Relaxed structures from a DFT study of these cases:
- Cu in place of one Ni atom in the top plane of the Ni-terminated δ-Ni2Si(100) surface; axes b < a < c
- Cu in place of one Ni atom 0.7 Å below the Ni-terminated δ-Ni2Si(100) surface; axes b < a < c
- Cu in place of one Ni atom 3.8 Å below the Ni-terminated δ-Ni2Si(100) surface; axes b < a < c
- Cu in place of one Ni atom 4.4 Å below the Ni-terminated δ-Ni2Si(100) surface; axes b < a < c

They can include metastable forms, forms that only their symmetry keeps from distorting, and reference structures, such as a clean host or a free molecule. Many lattices were held, and may come from another functional. Learned potentials proposed many of the starting structures, and made any amorphous part.

A slab (1 Cu, 39 Ni and 20 Si atoms), relaxed in rev-vdW-DF2 with the first 24 atoms held:
60
Lattice="7.9554 0 0 -3.4654 6.5672 0 0 0 25.6" pbc="T T F"
Ni 0.833 1.489 5.5
Ni -0.9 4.773 5.5
Ni 3.056 2.662 6.145
Ni 1.323 5.945 6.145
Si 6.811 0.446 6.372
Si 5.078 3.729 6.372
Si 2.833 0.446 6.732
Si 1.101 3.729 6.732
Ni -0.922 2.662 6.958
Ni -2.655 5.945 6.958
Ni 4.811 1.489 7.603
Ni 3.078 4.773 7.603
Ni 1.412 1.794 8.006
Ni -0.321 5.078 8.006
Ni 7.145 0.622 8.652
Ni 5.412 3.905 8.652
Si 3.39 2.838 8.878
Si 1.657 6.122 8.878
Si -0.588 2.838 9.238
Si -2.321 6.122 9.238
Ni 3.167 0.622 9.464
Ni 1.434 3.905 9.464
Ni 5.39 1.794 10.109
Ni 3.657 5.078 10.109
Ni 0.816 1.48 10.533
Ni -0.917 4.764 10.533
Ni 3.049 2.661 11.134
Ni 1.317 5.943 11.134
Si 6.805 0.444 11.4
Si 5.073 3.727 11.4
Si 2.821 0.441 11.747
Si 1.088 3.724 11.746
Ni -0.919 2.664 12.03
Ni -2.654 5.947 12.03
Ni 4.786 1.478 12.579
Ni 3.051 4.76 12.585
Ni 1.409 1.793 13.029
Ni -0.325 5.08 13.029
Ni 7.15 0.627 13.657
Ni 5.418 3.909 13.657
Si 3.404 2.845 13.922
Si 1.67 6.132 13.922
Si -0.625 2.821 14.34
Si -2.357 6.104 14.34
Ni 3.139 0.609 14.465
Ni 1.403 3.891 14.473
Ni 5.356 1.778 15.045
Ni 3.613 5.057 15.041
Ni 0.871 1.524 15.574
Ni -0.851 4.788 15.574
Ni 3.028 2.627 16.147
Ni 1.277 5.946 16.147
Si 6.75 0.389 16.742
Si 4.996 3.714 16.742
Ni -2.688 5.93 16.742
Si 2.775 0.417 16.769
Ni -0.971 2.638 16.771
Si 1.079 3.72 16.801
Ni 3.036 4.752 17.423
Cu 4.766 1.468 17.498

A slab (1 Cu, 39 Ni and 20 Si atoms), relaxed in rev-vdW-DF2 with the first 24 atoms held:
60
Lattice="7.9554 0 0 -3.4654 6.5672 0 0 0 25.6" pbc="T T F"
Ni 0.833 1.489 5.5
Ni -0.9 4.773 5.5
Ni 3.056 2.662 6.145
Ni 1.323 5.945 6.145
Si 6.811 0.446 6.372
Si 5.078 3.729 6.372
Si 2.833 0.446 6.732
Si 1.101 3.729 6.732
Ni -0.922 2.662 6.958
Ni -2.655 5.945 6.958
Ni 4.811 1.489 7.603
Ni 3.078 4.773 7.603
Ni 1.412 1.794 8.006
Ni -0.321 5.078 8.006
Ni 7.145 0.622 8.652
Ni 5.412 3.905 8.652
Si 3.39 2.838 8.878
Si 1.657 6.122 8.878
Si -0.588 2.838 9.238
Si -2.321 6.122 9.238
Ni 3.167 0.622 9.464
Ni 1.434 3.905 9.464
Ni 5.39 1.794 10.109
Ni 3.657 5.078 10.109
Ni 0.827 1.496 10.528
Ni -0.898 4.763 10.528
Ni 3.059 2.664 11.141
Ni 1.326 5.947 11.141
Si 6.812 0.456 11.383
Si 5.087 3.725 11.383
Si 2.832 0.446 11.751
Si 1.1 3.729 11.75
Ni -0.906 2.67 12.039
Ni -2.648 5.949 11.968
Ni 4.796 1.482 12.585
Ni 3.07 4.77 12.588
Ni 1.41 1.797 13.04
Ni -0.321 5.077 13.04
Ni 7.147 0.634 13.638
Ni 5.423 3.901 13.637
Si 3.411 2.854 13.914
Si 1.681 6.132 13.914
Si -2.346 6.108 14.24
Si -0.622 2.821 14.372
Ni 3.135 0.606 14.472
Ni 1.412 3.895 14.47
Ni 5.342 1.77 15.044
Ni 3.677 5.09 15.066
Ni 0.839 1.416 15.601
Ni -0.958 4.819 15.602
Ni 2.979 2.643 16.117
Ni 1.262 5.892 16.116
Si 2.835 0.447 16.781
Si 6.658 0.396 16.803
Ni -0.975 2.634 16.751
Si 4.951 3.63 16.809
Si 1.045 3.699 16.795
Cu -2.694 5.925 17.012
Ni 4.74 1.451 17.444
Ni 3.022 4.744 17.428

A slab (1 Cu, 39 Ni and 20 Si atoms), relaxed in rev-vdW-DF2 with the first 24 atoms held:
60
Lattice="7.9554 0 0 -3.4654 6.5672 0 0 0 25.6" pbc="T T F"
Ni 0.833 1.489 5.5
Ni -0.9 4.773 5.5
Ni 3.056 2.662 6.145
Ni 1.323 5.945 6.145
Si 6.811 0.446 6.372
Si 5.078 3.729 6.372
Si 2.833 0.446 6.732
Si 1.101 3.729 6.732
Ni -0.922 2.662 6.958
Ni -2.655 5.945 6.958
Ni 4.811 1.489 7.603
Ni 3.078 4.773 7.603
Ni 1.412 1.794 8.006
Ni -0.321 5.078 8.006
Ni 7.145 0.622 8.652
Ni 5.412 3.905 8.652
Si 3.39 2.838 8.878
Si 1.657 6.122 8.878
Si -0.588 2.838 9.238
Si -2.321 6.122 9.238
Ni 3.167 0.622 9.464
Ni 1.434 3.905 9.464
Ni 5.39 1.794 10.109
Ni 3.657 5.078 10.109
Ni 0.821 1.482 10.529
Ni -0.896 4.775 10.531
Ni 3.049 2.658 11.146
Ni 1.329 5.948 11.142
Si 5.088 3.734 11.308
Si 6.819 0.45 11.4
Si 2.829 0.437 11.747
Si 1.091 3.729 11.746
Ni -0.922 2.674 12.043
Ni -2.644 5.939 12.043
Ni 4.796 1.496 12.584
Ni 3.075 4.756 12.584
Ni 1.403 1.79 13.03
Ni -0.319 5.079 13.041
Cu 5.443 3.922 13.648
Ni 7.161 0.631 13.655
Si 3.371 2.829 13.897
Si 1.694 6.141 13.9
Si -0.566 2.798 14.375
Si -2.342 6.163 14.375
Ni 3.168 0.61 14.463
Ni 1.425 3.913 14.464
Ni 5.369 1.806 15.041
Ni 3.655 5.054 15.041
Ni 0.932 1.542 15.613
Ni -0.851 4.799 15.574
Ni 3.065 2.667 16.126
Ni 1.3 5.934 16.118
Si 2.834 0.448 16.796
Si 6.734 0.406 16.818
Ni -0.938 2.649 16.765
Si 1.102 3.73 16.796
Ni -2.675 5.941 16.764
Si 5.012 3.695 16.886
Ni 4.789 1.468 17.432
Ni 3.048 4.767 17.432

A slab (1 Cu, 39 Ni and 20 Si atoms), relaxed in rev-vdW-DF2 with the first 24 atoms held:
60
Lattice="7.9554 0 0 -3.4654 6.5672 0 0 0 25.6" pbc="T T F"
Ni 0.833 1.489 5.5
Ni -0.9 4.773 5.5
Ni 3.056 2.662 6.145
Ni 1.323 5.945 6.145
Si 6.811 0.446 6.372
Si 5.078 3.729 6.372
Si 2.833 0.446 6.732
Si 1.101 3.729 6.732
Ni -0.922 2.662 6.958
Ni -2.655 5.945 6.958
Ni 4.811 1.489 7.603
Ni 3.078 4.773 7.603
Ni 1.412 1.794 8.006
Ni -0.321 5.078 8.006
Ni 7.145 0.622 8.652
Ni 5.412 3.905 8.652
Si 3.39 2.838 8.878
Si 1.657 6.122 8.878
Si -0.588 2.838 9.238
Si -2.321 6.122 9.238
Ni 3.167 0.622 9.464
Ni 1.434 3.905 9.464
Ni 5.39 1.794 10.109
Ni 3.657 5.078 10.109
Ni 0.806 1.475 10.533
Ni -0.917 4.763 10.54
Ni 3.063 2.665 11.125
Ni 1.295 5.93 11.152
Si 6.794 0.437 11.395
Si 5.077 3.728 11.404
Si 2.805 0.47 11.727
Si 1.106 3.691 11.727
Ni -0.919 2.658 12.053
Ni -2.657 5.949 12.053
Ni 4.78 1.466 12.589
Ni 3.043 4.759 12.588
Ni 1.39 1.782 13.034
Cu -0.413 5.028 13.054
Ni 7.144 0.622 13.653
Ni 5.377 3.888 13.67
Si 3.366 2.825 13.911
Si 1.694 6.141 13.94
Ni 3.113 0.569 14.436
Si -0.677 2.776 14.398
Ni 1.361 3.89 14.436
Si -2.423 6.085 14.398
Ni 5.303 1.75 15.064
Ni 3.57 5.033 15.064
Ni 0.872 1.51 15.582
Ni -0.907 4.77 15.602
Ni 2.997 2.632 16.125
Ni 1.24 5.903 16.134
Si 2.77 0.42 16.78
Ni -0.994 2.604 16.777
Si 1.042 3.693 16.78
Ni -2.744 5.921 16.776
Si 6.658 0.366 16.871
Si 4.959 3.668 16.859
Ni 4.716 1.447 17.449
Ni 2.989 4.72 17.449
